Relaxed crystal structures

HfB6 (Pm-3m), relaxed in r2SCAN:
{"group": "Pm-3m", "cell": {"a": 4.028}, "sites": [["Hf", "1a", 0, 0, 0], ["B", "6f", 0.197, 0.5, 0.5]]}

ThB6 (Pm-3m), no spin, relaxed in r2SCAN:
{"group": "Pm-3m", "cell": {"a": 4.108}, "sites": [["Th", "1a", 0, 0, 0], ["B", "6f", 0.1976, 0.5, 0.5]]}

CeB6 (Pm-3m), no spin, relaxed in r2SCAN:
{"group": "Pm-3m", "cell": {"a": 4.109}, "sites": [["Ce", "1a", 0, 0, 0], ["B", "6f", 0.1987, 0.5, 0.5]]}

ZrB6 (Pm-3m), no spin, relaxed in r2SCAN:
{"group": "Pm-3m", "cell": {"a": 4.044}, "sites": [["Zr", "1a", 0, 0, 0], ["B", "6f", 0.1976, 0.5, 0.5]]}

WB6 (Pm-3m), relaxed in r2SCAN:
{"group": "Pm-3m", "cell": {"a": 4.082}, "sites": [["W", "1a", 0, 0, 0], ["B", "6f", 0.1978, 0.5, 0.5]]}
